Crystal record: Hf4VGa3 (I4/mcm)

The starting structure is a guess, made by putting other elements into a known structure and scaling its cell.

Our DFT code relaxed the cell in r2SCAN, with our DFT code's soft PAW datasets, plane waves to 500 eV, Gaussian smearing of 0.1 eV. That geometry also served for the hybrid HSE06 (our DFT code). A copy was also relaxed with PBEsol (our DFT code).

Computing times, on virtual CPUs of a shared AMD EPYC server
Method | k-points | One run
r2SCAN (our DFT code) | 7×7×7 | 75 s on 4 CPUs
r2SCAN (VASP) | 7×7×7 | not given
PBEsol (our DFT code) | 7×7×7 | 2.1 min on 1 CPU
HSE06 (our DFT code) | 7×7×7 | 1.8 min on 16 CPUs
HSEsol (our DFT code) | 7×7×7 | 1.7 min on 16 CPUs
One run is the wall time to compute the 16-atom cell from scratch, at fixed geometry with those k-points, plus any analysis of its bands, orbitals and charges, which differs between methods.

HSE06 tends to make a metal's bands too wide and its moments too large, so a GGA is often nearer to measurement. The density of states is a broadened average over interpolated bands, and can be 20% or more from the value at the Fermi level itself. The k-mesh alone can make changes of about 3% in the density of states, so its trend here is hardly resolved.

The crystal is tetragonal (I4/mcm). Its primitive cell in POSCAR format:
Hf4VGa3
1.0
-5.2491 5.2491 2.6123
5.2491 -5.2491 2.6123
5.2491 5.2491 -2.6123
V Ga Hf
2 6 8
Direct
0.25 0.75 0.5
0.75 0.25 0.5
0.75 0.75 0
0.25 0.25 0
0.1539 0.6539 0.8077
0.8461 0.3461 0.1923
0.6539 0.8461 0.5
0.3461 0.1539 0.5
0.7208 0.581 0.3018
0.2792 0.419 0.6982
0.581 0.2792 0.8602
0.419 0.7208 0.1398
0.7792 0.081 0.8602
0.2208 0.919 0.1398
0.919 0.7792 0.6982
0.081 0.2208 0.3018

At 0 K, PBEsol finds no imaginary vibration at the zone centre.

Property | Method and value
Formation energy (eV/atom) | r2SCAN gives −0.442, PBEsol gives −0.425
Volume per atom (Å³) | r2SCAN gives 17.99, PBEsol gives 17.60
Bulk modulus (GPa) | PBEsol gives 135
Density of states within 0.4 eV of E_F (states/eV per atom) | r2SCAN gives 0.89, HSE06 gives 0.71, PBEsol gives 0.96

It has no band gap in r2SCAN, and the states at the Fermi level are mainly Hf d and V d. It has none in HSE06 or HSEsol either.